Relaxed structures from a DFT study of the gas-phase abstraction AlCl3 + CH3 → AlCl2 + CH3Cl

They can include metastable forms and fragments. Learned potentials proposed many of the starting structures.

A free molecule (1 C and 3 H atoms, doublet), relaxed in ωB97X-D3(BJ):
4
pbc="F F F"
C 0 0 0
H 0.105 -0.533 0.947
H 0.207 -0.513 -0.941
H -0.313 1.046 -0.006

A free molecule (1 Al and 2 Cl atoms, doublet), relaxed in ωB97X-D3(BJ):
3
pbc="F F F"
Al -0.417 0.574 -0.123
Cl 1.455 0.777 0.802
Cl -1.038 -1.352 -0.679

A free molecule (1 C, 1 Cl and 3 H atoms, singlet), relaxed in ωB97X-D3(BJ):
5
pbc="F F F"
C -0.062 0.008 0.127
H -0.342 -1.004 0.447
H 0.646 0.446 0.841
H -0.956 0.638 0.048
Cl 0.714 -0.088 -1.464

The reactants' complex (1 Al, 1 C, 3 Cl and 3 H atoms, doublet), relaxed in ωB97X-D3(BJ):
8
pbc="F F F"
Al -0.661 0.884 0.231
Cl -0.386 0.881 2.301
Cl -2.436 0.096 -0.538
Cl 0.378 2.293 -0.91
C 0.718 -0.961 -0.251
H 0.169 -1.695 0.347
H 0.573 -0.956 -1.335
H 1.645 -0.543 0.156
